Relaxed structures from a DFT study of a Si dangling bond (backed by three O) near the interface of SiO2 on Si(001) (model 3)

They can include metastable forms and reference structures, such as a clean host or a free molecule. Learned potentials proposed many of the starting structures, and made any amorphous part.

A reaction's end (FH7O69Si133), relaxed in r2SCAN:
210
Lattice="10.8886 0 0 0 10.8886 0 0.5359 0.1607 30.0152" pbc="T T T"
O 2.846 8.209 0.133
O 8.343 2.731 0.257
Si 4.406 4.154 0.627
Si 1.679 7.131 0.592
Si 3.97 9.322 0.625
Si 1.256 1.241 0.658
Si 7.279 1.582 0.777
Si 7.443 7.379 0.803
Si 9.111 9.107 0.777
Si 9.452 3.798 0.851
Si 2.832 0.043 1.933
Si 2.824 5.438 1.852
Si 5.676 2.786 2.034
Si 8.329 5.526 1.99
Si 0.096 8.221 1.957
Si 5.575 8.212 1.976
Si 8.297 10.861 2.125
Si 0.066 2.606 2.154
Si 4.224 1.396 3.307
Si 1.497 4.087 3.309
Si 4.222 6.768 3.284
Si 1.466 9.579 3.333
Si 6.983 4.164 3.402
Si 9.728 6.804 3.38
Si 6.84 9.576 3.43
Si 9.646 1.281 3.524
Si 2.851 8.165 4.641
Si 2.865 2.746 4.687
Si 0.171 5.434 4.732
Si 5.563 5.47 4.732
Si 8.29 8.177 4.698
Si 5.523 0.056 4.765
Si 8.297 2.744 4.763
Si 0.158 10.853 4.815
Si 1.512 1.383 6.091
Si 6.916 1.399 6.112
Si 4.214 4.096 6.082
Si 9.685 4.084 6.101
Si 1.522 6.819 6.068
Si 6.937 6.829 6.085
Si 4.174 9.528 6.068
Si 9.641 9.504 6.115
Si 8.303 5.448 7.434
Si 0.134 8.148 7.442
Si 5.562 8.192 7.437
Si 2.84 10.892 7.448
Si 0.143 2.721 7.465
Si 5.567 2.752 7.462
Si 2.866 5.462 7.45
Si 8.289 10.904 7.453
Si 4.203 1.376 8.792
Si 9.655 1.365 8.831
Si 1.508 4.085 8.81
Si 6.948 4.099 8.817
Si 4.224 6.825 8.825
Si 9.67 6.788 8.801
Si 1.474 9.528 8.806
Si 6.914 9.553 8.811
Si 8.287 8.155 10.124
Si 2.872 2.73 10.175
Si 8.292 2.735 10.196
Si 11.027 5.425 10.162
Si 5.597 5.459 10.179
Si 2.842 8.187 10.179
Si 5.548 10.932 10.16
Si 11.016 10.879 10.182
Si 1.516 1.356 11.523
Si 6.879 1.399 11.549
Si 4.246 4.092 11.542
Si 1.502 6.773 11.522
Si 6.963 6.816 11.54
Si 9.623 9.496 11.498
Si 4.192 9.588 11.53
Si 9.678 4.089 11.554
Si 10.958 8.085 12.835
Si 5.579 8.221 12.824
Si 8.213 10.843 12.814
Si 11.059 2.708 12.872
Si 2.907 5.452 12.899
Si 8.322 5.454 12.928
Si 5.565 2.775 12.99
Si 2.85 10.925 12.954
Si 9.596 1.31 14.076
Si 1.429 9.432 14.132
Si 1.564 4.056 14.24
Si 4.279 6.89 14.214
Si 9.665 6.79 14.342
Si 6.889 9.523 14.263
Si 4.204 1.413 14.386
Si 6.97 4.157 14.352
Si 10.883 10.747 15.392
Si 8.38 2.674 15.542
Si 2.811 8.174 15.529
Si 11.101 5.387 15.607
Si 5.763 5.754 15.66
Si 8.266 8.194 15.654
Si 5.584 10.905 15.679
Si 3.05 2.973 15.769
O 1.071 0.888 16.085
Si 10.113 3.638 16.8
Si 7.266 1.149 16.934
Si 4.216 4.63 16.882
Si 1.788 6.564 16.907
Si 4.003 9.636 16.889
Si 9.407 9.758 16.922
Si 0.828 1.994 17.244
O 2.342 2.596 17.261
Si 6.912 7.124 17.26
O 3.011 5.609 17.44
O 8.348 10.908 17.448
H 3.098 10.565 17.623
O 6.744 1.992 18.232
O 5.008 4.01 18.164
H 9.71 4.013 18.169
O 1.071 7.211 18.22
O 9.988 8.996 18.258
Si 5.372 8.528 18.375
O 11.21 1.171 18.544
Si 6.303 3.398 18.899
O 7.548 4.448 18.925
O 9.553 6.432 18.959
Si 10.612 7.672 18.972
Si 7.978 6.015 19.14
O 5.999 9.791 19.244
O 4.733 7.508 19.505
Si 10.92 1.189 20.13
O 5.838 3.099 20.402
O 9.328 1.122 20.477
O 11.029 8.101 20.475
O 0.657 2.561 20.677
O 7.713 6.316 20.732
Si 5.663 10.361 20.73
O 4.679 0.75 20.767
O 0.71 10.739 20.761
O 3.25 2.897 21.024
Si 4.534 7.638 21.113
Si 4.72 2.298 21.244
O 1.61 4.924 21.34
Si 10.947 9.41 21.426
O 7.048 10.84 21.384
O 3.005 7.253 21.468
O 4.925 9.158 21.539
Si 8.602 0.229 21.631
Si 1.777 3.31 21.554
O 9.373 9.697 21.702
O 5.472 6.615 21.93
Si 6.974 6.077 22.161
Si 2.304 6.042 22.279
O 6.969 4.518 22.622
O 5.211 2.477 22.781
O 0.814 9.13 22.821
O 8.745 1.004 23.035
O 1.501 2.839 23.074
O 3.449 5.244 23.103
O 1.266 6.614 23.366
O 7.615 6.933 23.379
Si 6.193 3.475 23.602
H 1.954 3.272 23.804
Si 0.619 7.977 23.939
O 9.947 7.714 24.153
Si 8.106 1.217 24.495
O 7.202 2.561 24.471
O 5.315 4.348 24.65
Si 3.916 5.142 24.635
Si 8.537 7.193 24.681
O 7.218 10.793 24.895
O 2.731 4.257 25.321
O 4.072 6.598 25.304
O 1.28 8.394 25.331
O 9.345 1.449 25.509
O 8.726 5.798 25.503
O 7.935 8.342 25.661
O 5.427 8.873 25.735
H 2.553 10.502 25.714
Si 6.894 9.562 25.91
O 0.791 2.677 26.209
Si 4.53 7.693 26.415
Si 2.012 9.342 26.428
Si 2.061 3.582 26.619
Si 10.166 2.227 26.656
O 9.367 3.606 26.993
Si 8.996 5.192 26.982
O 3.215 8.405 27.036
O 3.214 2.614 27.266
O 5.351 4.194 27.406
O 6.977 10.21 27.398
O 5.403 6.868 27.523
O 0.888 9.794 27.513
O 10.245 6.016 27.642
H 2.989 1.082 27.672
O 1.696 4.746 27.661
O 5.466 1.492 27.781
O 7.643 5.414 27.838
O 10.347 1.164 27.87
Si 4.655 2.865 28.014
F 3.035 0.248 28.127
Si 6.056 5.499 28.1
Si 6.229 0.237 28.502
Si 0.609 5.538 28.562
Si 10.952 10.704 28.568
O 9.809 9.741 29.208
O 1.403 6.751 29.274
O 5.247 10.159 29.346
H 7.7 7.323 29.379
O 7.308 0.936 29.471
O 4.386 3.176 29.576
O 10.907 4.495 29.631
H 2.286 2.343 29.661
O 5.78 5.39 29.701
O 0.887 0.278 29.885

A reaction's end (FH7O69Si133), relaxed in r2SCAN:
210
Lattice="10.8886 0 0 0 10.8886 0 0.5359 0.1607 30.0152" pbc="T T T"
O 8.322 2.703 0.238
O 2.814 8.191 0.152
Si 4.4 4.104 0.637
Si 1.659 7.1 0.607
Si 3.935 9.313 0.624
Si 1.295 1.281 0.713
Si 9.144 9.099 0.745
Si 7.25 1.561 0.766
Si 9.438 3.772 0.824
Si 7.456 7.377 0.766
Si 2.819 5.408 1.849
Si 5.58 8.207 1.941
Si 2.837 0.033 1.971
Si 8.329 5.517 1.963
Si 0.094 8.207 1.97
Si 5.68 2.769 2.056
Si 8.3 10.845 2.094
Si 0.045 2.612 2.17
Si 4.232 1.385 3.33
Si 1.489 4.082 3.319
Si 4.223 6.761 3.262
Si 1.46 9.568 3.347
Si 6.988 4.163 3.397
Si 9.717 6.788 3.376
Si 6.843 9.564 3.408
Si 9.631 1.265 3.517
Si 2.855 8.152 4.636
Si 2.858 2.737 4.692
Si 0.165 5.43 4.736
Si 5.561 5.468 4.721
Si 8.281 8.165 4.69
Si 5.535 0.039 4.767
Si 8.295 2.737 4.76
Si 0.147 10.847 4.816
Si 1.505 1.375 6.092
Si 6.918 1.392 6.112
Si 4.212 4.094 6.076
Si 9.683 4.075 6.101
Si 1.522 6.813 6.066
Si 6.931 6.822 6.082
Si 4.176 9.516 6.064
Si 9.632 9.494 6.11
Si 8.299 5.441 7.43
Si 2.864 5.456 7.448
Si 0.132 8.143 7.437
Si 5.561 8.184 7.438
Si 2.84 10.883 7.442
Si 0.141 2.715 7.467
Si 5.563 2.747 7.456
Si 8.288 10.897 7.453
Si 4.2 1.372 8.786
Si 9.653 1.359 8.831
Si 1.507 4.081 8.808
Si 6.944 4.094 8.813
Si 4.221 6.819 8.824
Si 9.668 6.784 8.795
Si 1.472 9.523 8.801
Si 6.911 9.549 8.81
Si 8.287 8.152 10.12
Si 2.871 2.726 10.171
Si 8.289 2.731 10.193
Si 11.025 5.423 10.158
Si 5.595 5.454 10.177
Si 2.839 8.183 10.175
Si 5.545 10.93 10.157
Si 11.016 10.874 10.18
Si 1.515 1.353 11.52
Si 6.876 1.397 11.548
Si 4.244 4.087 11.54
Si 9.675 4.087 11.548
Si 1.499 6.771 11.519
Si 6.961 6.814 11.535
Si 9.621 9.493 11.496
Si 4.188 9.586 11.524
Si 10.957 8.085 12.833
Si 5.577 8.221 12.817
Si 8.212 10.842 12.812
Si 11.056 2.707 12.865
Si 2.905 5.45 12.894
Si 8.32 5.452 12.923
Si 5.562 2.773 12.99
Si 2.848 10.924 12.951
Si 9.595 1.312 14.073
Si 1.428 9.433 14.13
Si 1.561 4.054 14.232
Si 4.278 6.891 14.208
Si 6.968 4.159 14.349
Si 9.661 6.79 14.335
Si 6.883 9.525 14.258
Si 4.2 1.409 14.386
Si 10.882 10.75 15.389
Si 8.377 2.675 15.539
Si 2.814 8.175 15.524
Si 11.099 5.387 15.597
Si 8.258 8.194 15.644
Si 5.761 5.759 15.656
Si 5.578 10.901 15.683
Si 3.046 2.973 15.763
O 1.066 0.879 16.102
Si 10.111 3.641 16.792
Si 7.262 1.15 16.932
Si 4.216 4.628 16.873
Si 1.79 6.561 16.892
Si 3.998 9.631 16.899
Si 9.399 9.758 16.906
Si 0.823 2.002 17.246
O 2.338 2.602 17.256
Si 6.905 7.136 17.258
O 3.012 5.609 17.433
O 8.345 10.909 17.442
H 3.086 10.565 17.618
O 6.745 1.992 18.233
O 5.008 4.005 18.152
H 9.714 4.017 18.161
O 1.072 7.212 18.201
O 9.986 8.995 18.236
Si 5.376 8.54 18.395
O 11.199 1.206 18.56
Si 6.309 3.406 18.889
O 7.554 4.454 18.896
O 9.554 6.431 18.935
Si 10.61 7.671 18.946
Si 7.978 6.021 19.123
O 5.994 9.82 19.247
O 4.774 7.517 19.543
Si 10.925 1.218 20.149
O 5.856 3.133 20.399
O 11.025 8.105 20.446
O 9.337 1.159 20.518
O 0.675 2.584 20.697
O 7.715 6.316 20.715
Si 5.662 10.401 20.73
O 4.683 0.794 20.762
O 0.706 10.75 20.752
O 3.264 2.954 21.008
Si 4.729 2.343 21.239
Si 4.569 7.67 21.15
O 1.605 4.962 21.392
Si 10.939 9.411 21.396
O 7.049 10.877 21.383
O 3.045 7.262 21.501
O 4.921 9.206 21.547
Si 8.605 0.239 21.648
Si 1.795 3.344 21.568
O 9.366 9.699 21.679
O 5.531 6.693 21.998
Si 7.025 6.11 22.173
Si 2.344 6.06 22.324
O 6.991 4.554 22.642
O 5.213 2.524 22.776
O 0.814 9.105 22.773
O 8.751 0.962 23.078
O 1.546 2.851 23.083
O 3.493 5.232 23.112
O 7.757 6.959 23.347
O 1.36 6.654 23.455
Si 6.208 3.501 23.606
H 2.012 3.264 23.818
Si 0.691 8.031 23.964
H 0.895 0.82 24.14
O 10.051 7.73 24.306
H 0.488 0.242 24.359
Si 8.08 1.203 24.521
O 7.208 2.564 24.458
O 5.349 4.364 24.675
Si 3.925 5.11 24.655
Si 8.596 7.209 24.708
O 7.169 10.795 24.918
O 2.751 4.194 25.31
O 4.033 6.564 25.339
O 1.407 8.612 25.277
O 8.714 5.804 25.524
O 9.284 1.428 25.574
O 7.955 8.361 25.66
O 5.437 8.807 25.726
Si 6.877 9.546 25.919
F 2.908 10.643 25.883
O 0.745 2.703 26.165
Si 4.545 7.644 26.432
Si 2.144 9.392 26.467
Si 2.033 3.565 26.616
Si 10.152 2.234 26.663
O 9.353 3.608 27.011
Si 8.967 5.187 27.001
O 3.254 8.382 27.085
O 3.111 2.619 27.351
O 5.294 4.141 27.427
O 6.928 10.169 27.421
O 5.399 6.82 27.542
O 1.09 9.941 27.55
O 1.636 4.795 27.58
O 5.375 1.438 27.739
O 10.183 6.033 27.694
O 7.605 5.361 27.844
O 10.373 1.191 27.893
Si 4.567 2.808 28.018
Si 6.021 5.433 28.11
Si 6.15 0.22 28.487
Si 0.58 5.528 28.554
Si 11.032 10.761 28.58
O 9.922 9.739 29.184
O 1.373 6.729 29.291
H 7.703 7.305 29.347
O 5.095 10.18 29.297
O 7.213 0.914 29.483
O 4.42 3.098 29.608
O 10.915 4.441 29.607
H 2.345 2.387 29.736
O 5.763 5.349 29.715
O 0.983 0.316 29.884

A reaction's end (FH7O69Si133), relaxed in r2SCAN:
210
Lattice="10.8886 0 0 0 10.8886 0 0.5359 0.1607 30.0152" pbc="T T T"
O 2.812 8.188 0.15
O 8.32 2.7 0.242
Si 4.395 4.103 0.635
Si 1.657 7.097 0.602
Si 3.932 9.311 0.622
Si 1.284 1.28 0.713
Si 9.136 9.096 0.745
Si 7.249 1.558 0.77
Si 9.434 3.772 0.827
Si 7.45 7.375 0.767
Si 2.817 5.409 1.848
Si 5.576 8.207 1.942
Si 2.832 0.032 1.966
Si 8.323 5.516 1.964
Si 0.09 8.204 1.965
Si 5.675 2.766 2.054
Si 8.3 10.842 2.097
Si 0.046 2.619 2.172
Si 4.227 1.382 3.328
Si 1.489 4.086 3.322
Si 4.221 6.761 3.261
Si 1.456 9.565 3.343
Si 6.983 4.161 3.396
Si 9.715 6.787 3.375
Si 6.84 9.564 3.409
Si 9.632 1.266 3.516
Si 2.852 8.152 4.635
Si 2.857 2.737 4.692
Si 0.163 5.432 4.737
Si 5.559 5.468 4.72
Si 8.28 8.165 4.689
Si 5.532 0.039 4.765
Si 8.293 2.737 4.757
Si 0.146 10.846 4.814
Si 1.504 1.374 6.091
Si 6.916 1.392 6.11
Si 4.21 4.094 6.075
Si 9.681 4.075 6.099
Si 1.52 6.815 6.066
Si 6.93 6.822 6.081
Si 4.174 9.516 6.063
Si 9.631 9.494 6.109
Si 8.298 5.441 7.428
Si 2.863 5.457 7.447
Si 11.019 8.145 7.436
Si 5.56 8.184 7.436
Si 2.839 10.884 7.441
Si 0.14 2.715 7.465
Si 5.563 2.748 7.455
Si 8.287 10.898 7.451
Si 4.2 1.373 8.785
Si 9.652 1.36 8.829
Si 1.506 4.081 8.806
Si 6.944 4.095 8.812
Si 4.22 6.819 8.822
Si 9.667 6.784 8.794
Si 1.472 9.524 8.8
Si 6.911 9.549 8.808
Si 8.287 8.152 10.119
Si 2.871 2.727 10.17
Si 8.289 2.731 10.191
Si 11.025 5.424 10.157
Si 5.595 5.455 10.175
Si 2.84 8.185 10.173
Si 5.546 10.931 10.156
Si 11.016 10.876 10.179
Si 1.515 1.354 11.519
Si 6.877 1.397 11.547
Si 4.245 4.088 11.538
Si 9.675 4.087 11.546
Si 1.499 6.773 11.516
Si 6.961 6.815 11.534
Si 9.622 9.495 11.494
Si 4.189 9.587 11.523
Si 10.959 8.088 12.831
Si 5.579 8.223 12.816
Si 8.214 10.843 12.812
Si 11.057 2.708 12.863
Si 2.907 5.452 12.891
Si 8.322 5.453 12.921
Si 2.85 10.925 12.949
Si 5.563 2.774 12.987
Si 9.598 1.313 14.074
Si 1.429 9.435 14.13
Si 1.562 4.057 14.227
Si 4.279 6.893 14.206
Si 6.969 4.159 14.347
Si 9.663 6.792 14.332
Si 6.885 9.526 14.258
Si 4.203 1.409 14.383
Si 10.884 10.75 15.392
Si 8.376 2.676 15.538
Si 2.815 8.177 15.524
Si 11.102 5.391 15.592
Si 8.262 8.194 15.643
Si 5.765 5.762 15.652
Si 5.581 10.902 15.682
Si 3.048 2.977 15.755
O 1.067 0.876 16.112
Si 10.111 3.647 16.785
Si 7.266 1.15 16.934
Si 4.219 4.631 16.865
Si 1.792 6.562 16.892
Si 4.002 9.631 16.898
Si 9.403 9.756 16.909
Si 0.826 2.011 17.242
O 2.34 2.611 17.249
Si 6.912 7.133 17.254
O 3.014 5.609 17.43
O 8.35 10.908 17.444
H 3.092 10.563 17.622
O 5.012 4.002 18.141
O 6.75 1.991 18.236
H 9.718 4.022 18.156
O 1.074 7.206 18.205
O 9.992 8.994 18.24
Si 5.383 8.536 18.388
O 11.207 1.236 18.569
Si 6.309 3.406 18.885
O 7.556 4.453 18.895
O 9.556 6.431 18.944
Si 10.615 7.67 18.953
Si 7.979 6.019 19.125
O 6.004 9.814 19.241
O 4.782 7.51 19.533
Si 10.912 1.22 20.151
O 5.845 3.14 20.394
O 9.32 1.168 20.504
O 11.037 8.101 20.453
O 4.672 0.799 20.714
O 0.661 2.574 20.742
O 7.712 6.311 20.716
Si 5.648 10.404 20.717
O 0.684 10.75 20.747
O 3.259 2.959 21.005
Si 4.569 7.67 21.139
Si 4.725 2.333 21.229
O 1.576 4.955 21.45
Si 10.916 9.412 21.394
O 7.025 10.9 21.381
O 3.043 7.249 21.477
O 4.912 9.207 21.531
Si 8.588 0.235 21.624
Si 1.798 3.345 21.571
O 9.33 9.686 21.621
O 5.527 6.697 21.996
Si 7.019 6.109 22.175
Si 2.344 6.077 22.339
O 6.983 4.553 22.645
O 5.218 2.512 22.761
O 0.75 9.146 22.798
O 8.768 0.934 23.063
O 1.613 2.812 23.108
O 3.492 5.239 23.116
O 7.752 6.955 23.349
F 2.821 0.531 23.418
H 2.3 1.318 23.357
O 1.377 6.7 23.462
Si 6.209 3.483 23.598
H 1.957 3.348 23.839
Si 0.68 8.063 23.986
O 10.049 7.704 24.32
O 7.224 2.547 24.437
Si 8.098 1.186 24.504
O 5.339 4.328 24.674
Si 3.931 5.103 24.658
Si 8.59 7.196 24.713
O 7.188 10.785 24.919
O 2.731 4.201 25.299
O 4.057 6.55 25.345
O 1.387 8.642 25.297
O 9.322 1.414 25.537
O 8.696 5.786 25.523
O 7.949 8.346 25.668
O 5.434 8.814 25.73
Si 6.881 9.54 25.921
H 2.876 10.604 25.937
O 0.758 2.679 26.152
Si 4.547 7.644 26.437
Si 2.17 9.438 26.466
Si 2.036 3.555 26.612
Si 10.159 2.218 26.652
O 9.359 3.592 26.994
Si 8.968 5.17 26.997
O 3.25 8.368 27.082
O 3.127 2.608 27.326
O 5.297 4.143 27.425
O 6.933 10.168 27.422
O 5.417 6.822 27.542
O 1.636 4.77 27.589
O 1.103 9.938 27.584
O 5.381 1.436 27.74
O 10.189 6.017 27.679
O 10.367 1.181 27.886
O 7.613 5.341 27.855
Si 4.574 2.807 28.014
Si 6.028 5.432 28.111
Si 6.155 0.216 28.489
Si 0.579 5.519 28.552
Si 11.024 10.752 28.587
O 9.904 9.735 29.183
O 1.375 6.718 29.288
H 7.698 7.302 29.348
O 5.096 10.178 29.295
O 7.215 0.91 29.486
O 4.41 3.101 29.601
O 10.906 4.44 29.606
H 2.335 2.367 29.717
O 5.761 5.346 29.715
O 0.94 0.322 29.911

A reaction's end (FH7O69Si133), relaxed in r2SCAN:
210
Lattice="10.8886 0 0 0 10.8886 0 0.5359 0.1607 30.0152" pbc="T T T"
O 2.845 8.201 0.143
O 8.346 2.72 0.252
Si 4.403 4.125 0.623
Si 1.679 7.116 0.596
Si 3.979 9.303 0.647
Si 1.272 1.262 0.684
Si 7.276 1.576 0.771
Si 9.456 3.79 0.842
Si 7.452 7.374 0.79
Si 9.127 9.099 0.764
Si 2.828 5.42 1.848
Si 2.839 0.036 1.946
Si 5.682 2.777 2.039
Si 8.334 5.52 1.982
Si 0.101 8.212 1.96
Si 5.589 8.196 1.983
Si 8.302 10.852 2.112
Si 0.062 2.61 2.167
Si 4.232 1.39 3.315
Si 1.499 4.086 3.317
Si 4.224 6.755 3.282
Si 1.468 9.572 3.338
Si 6.988 4.161 3.399
Si 9.729 6.797 3.38
Si 6.849 9.571 3.428
Si 9.643 1.272 3.522
Si 2.856 8.157 4.641
Si 2.867 2.741 4.69
Si 0.172 5.432 4.736
Si 5.566 5.463 4.732
Si 8.293 8.171 4.699
Si 5.531 0.049 4.768
Si 8.299 2.739 4.762
Si 0.158 10.848 4.815
Si 1.513 1.379 6.092
Si 6.92 1.395 6.114
Si 4.217 4.092 6.084
Si 9.687 4.079 6.101
Si 1.525 6.815 6.07
Si 6.938 6.824 6.086
Si 4.178 9.522 6.067
Si 9.643 9.499 6.116
Si 8.304 5.444 7.434
Si 0.137 8.145 7.443
Si 5.565 8.188 7.438
Si 2.843 10.887 7.446
Si 0.146 2.717 7.466
Si 5.569 2.748 7.464
Si 2.868 5.458 7.451
Si 8.292 10.9 7.454
Si 4.204 1.373 8.791
Si 9.657 1.362 8.832
Si 1.51 4.082 8.81
Si 6.949 4.097 8.818
Si 4.225 6.822 8.825
Si 9.671 6.785 8.801
Si 1.477 9.525 8.806
Si 6.915 9.55 8.811
Si 8.289 8.153 10.124
Si 2.874 2.728 10.175
Si 8.293 2.733 10.197
Si 11.028 5.423 10.162
Si 5.598 5.457 10.18
Si 2.844 8.185 10.179
Si 5.549 10.93 10.16
Si 11.018 10.877 10.183
Si 1.517 1.355 11.524
Si 6.879 1.398 11.549
Si 4.246 4.09 11.542
Si 1.502 6.772 11.521
Si 6.964 6.815 11.54
Si 9.624 9.495 11.497
Si 4.192 9.587 11.53
Si 9.679 4.088 11.554
Si 10.959 8.085 12.834
Si 5.58 8.221 12.824
Si 8.213 10.842 12.813
Si 11.059 2.708 12.871
Si 2.907 5.451 12.898
Si 8.323 5.453 12.928
Si 5.565 2.775 12.99
Si 2.851 10.925 12.954
Si 9.595 1.311 14.076
Si 1.429 9.432 14.131
Si 1.564 4.056 14.239
Si 4.279 6.891 14.213
Si 9.665 6.791 14.339
Si 6.889 9.524 14.263
Si 4.203 1.413 14.386
Si 6.97 4.159 14.352
Si 10.883 10.749 15.39
Si 8.379 2.675 15.542
Si 2.811 8.175 15.528
Si 11.102 5.39 15.604
Si 5.763 5.757 15.66
Si 8.266 8.195 15.651
Si 5.583 10.905 15.68
Si 3.049 2.974 15.769
O 1.07 0.89 16.084
Si 10.112 3.643 16.796
Si 7.265 1.151 16.935
Si 4.216 4.63 16.88
Si 1.788 6.565 16.905
Si 4.001 9.636 16.889
Si 9.406 9.759 16.919
Si 0.824 1.999 17.24
O 2.339 2.599 17.26
Si 6.913 7.129 17.26
O 3.011 5.61 17.439
O 8.347 10.908 17.447
H 3.094 10.567 17.618
O 6.744 1.992 18.234
O 5.008 4.009 18.159
H 9.71 4.017 18.165
O 1.071 7.211 18.218
O 9.988 8.997 18.252
Si 5.375 8.536 18.377
O 11.194 1.179 18.538
Si 6.304 3.401 18.898
O 7.55 4.449 18.919
O 9.554 6.434 18.959
Si 10.611 7.674 18.968
Si 7.977 6.017 19.138
O 5.994 9.807 19.24
O 4.75 7.513 19.511
Si 10.912 1.208 20.126
O 5.836 3.111 20.402
O 9.322 1.145 20.485
O 11.03 8.111 20.469
O 0.656 2.582 20.658
O 7.71 6.314 20.729
Si 5.655 10.381 20.725
O 4.669 0.768 20.759
O 0.701 10.755 20.752
O 3.245 2.922 21.018
Si 4.543 7.652 21.118
Si 4.712 2.316 21.241
O 1.597 4.944 21.349
Si 10.937 9.424 21.412
O 7.039 10.864 21.379
O 3.013 7.26 21.463
O 4.92 9.177 21.535
Si 8.594 0.242 21.631
Si 1.77 3.327 21.55
O 9.361 9.706 21.682
O 5.484 6.644 21.949
Si 6.98 6.085 22.166
Si 2.313 6.053 22.281
O 6.964 4.527 22.629
O 5.198 2.493 22.778
O 0.802 9.148 22.808
O 8.74 0.993 23.046
O 1.483 2.84 23.06
O 3.459 5.244 23.091
O 1.3 6.645 23.385
O 7.647 6.938 23.372
Si 6.184 3.483 23.605
H 1.949 3.24 23.802
Si 0.631 8.004 23.933
O 9.973 7.714 24.183
Si 8.09 1.214 24.501
O 7.191 2.56 24.467
Si 3.901 5.131 24.63
O 5.312 4.357 24.656
Si 8.552 7.193 24.687
O 7.202 10.791 24.903
O 2.714 4.242 25.296
O 4.038 6.591 25.303
O 1.296 8.472 25.313
O 9.322 1.446 25.523
O 8.726 5.798 25.51
O 7.949 8.347 25.661
O 5.437 8.84 25.736
F 2.684 10.597 25.745
Si 6.892 9.553 25.913
O 0.764 2.695 26.185
Si 4.534 7.666 26.412
Si 2.038 9.335 26.442
Si 2.05 3.575 26.609
Si 10.157 2.236 26.651
O 9.353 3.609 27.004
Si 8.984 5.193 26.991
O 3.229 8.408 27.045
O 3.175 2.639 27.286
O 5.358 4.139 27.418
O 6.971 10.188 27.408
O 5.38 6.826 27.522
O 0.982 9.864 27.536
O 1.665 4.774 27.614
O 10.216 6.027 27.67
O 5.413 1.439 27.776
O 7.627 5.409 27.839
O 10.345 1.174 27.871
Si 4.608 2.821 28.007
H 3.03 0.506 28.067
Si 6.039 5.456 28.098
Si 6.215 0.222 28.5
H 3.169 10.84 28.535
Si 0.601 5.537 28.555
Si 10.974 10.736 28.573
O 9.855 9.737 29.196
O 1.399 6.747 29.275
O 5.231 10.14 29.349
H 7.694 7.315 29.371
O 7.288 0.934 29.466
O 4.399 3.134 29.587
O 10.922 4.479 29.626
H 2.317 2.357 29.691
O 5.769 5.369 29.702
O 0.919 0.304 29.882
